Relaxed structures: Al0.5Ga0.5As0.8125P0.1875/Al0.75Ga0.25As on GaAs(001)

Each layer is strained to the substrate's lattice, and an alloy is one quasirandom cell.

A superlattice of the two layers (Al31As43Ga17P5), relaxed in r2SCAN:
96
Lattice="7.9917 0 0 0 7.9917 0 0 0 33.7883" pbc="T T T"
Ga 3.998 4.006 0.691
Ga 7.989 3.998 0.668
Ga 4.042 7.98 0.729
Al 7.948 7.99 0.713
As 1.989 4.003 2.095
As 6.002 3.998 2.096
As 1.991 7.984 2.093
P 6.002 7.985 2.096
Al 1.999 1.995 3.488
Al 5.992 1.952 3.458
Al 1.953 5.996 3.515
Ga 6.032 6.032 3.48
As 4.003 1.989 4.894
As 7.983 1.991 4.879
As 4 6.003 4.873
P 7.982 6.002 4.871
Al 7.984 4.043 6.237
Ga 4.004 4.011 6.295
Al 7.99 7.946 6.252
Al 3.996 7.978 6.309
As 1.978 4.011 7.687
As 6.013 4.011 7.688
As 1.979 7.977 7.689
As 6.01 7.976 7.69
Al 1.988 1.993 9.088
Ga 6.002 2 9.085
Ga 1.953 5.998 9.135
Ga 6.038 5.991 9.126
As 4 1.992 10.5
As 7.987 1.991 10.503
As 4.003 6 10.498
P 7.984 6.002 10.499
Ga 7.989 4.045 11.849
Ga 3.999 4.007 11.901
Al 7.95 7.947 11.884
Ga 4.043 7.981 11.93
As 1.98 4.014 13.289
As 6.012 4.01 13.289
As 1.983 7.976 13.281
P 6.013 7.976 13.281
Al 6.007 1.951 14.632
Al 1.986 1.995 14.667
Al 1.952 5.999 14.719
Ga 6.037 6.037 14.681
As 4.006 1.988 16.051
As 7.982 1.989 16.075
As 4.003 6.006 16.07
P 7.982 6.005 16.075
Al 7.98 4.04 17.434
Al 3.999 0.003 17.488
Ga 4.009 3.996 17.469
Al 7.99 7.949 17.455
As 1.987 4.004 18.865
As 6.006 4.003 18.887
As 1.991 7.983 18.885
As 6.002 7.985 18.889
Al 1.989 2.002 20.287
Al 6.004 1.998 20.296
Al 1.998 5.99 20.304
Al 5.994 5.994 20.31
As 0.003 2 21.72
As 3.994 2 21.701
As 0.001 5.991 21.724
As 3.995 5.992 21.72
Al 0.002 0.002 23.136
Ga 3.996 0.005 23.135
Al 0.002 3.993 23.138
Ga 3.997 3.991 23.138
As 1.998 0.001 24.558
As 1.996 3.995 24.557
As 5.996 3.997 24.557
As 5.996 7.99 24.557
Al 2.001 2 25.97
Ga 5.991 2 25.978
Al 2.001 5.992 25.972
Al 5.99 5.991 25.979
As 0.006 1.999 27.394
As 3.991 1.995 27.394
As 0.002 5.992 27.392
As 3.993 5.996 27.394
Al -0.001 0 28.81
Al 3.997 -0.001 28.814
Al 0.004 3.995 28.814
Ga 3.993 3.994 28.813
As 1.999 0.003 30.23
As 5.994 0.002 30.228
As 5.995 3.994 30.229
As 1.998 3.993 30.25
Al 5.989 1.998 31.649
Al 5.991 5.993 31.639
Al 2.002 1.987 31.667
Al 2.001 6.004 31.655
As 4.005 1.988 33.083
As 7.982 1.984 33.064
As 4.004 6.003 33.064
As 7.983 6.008 33.058
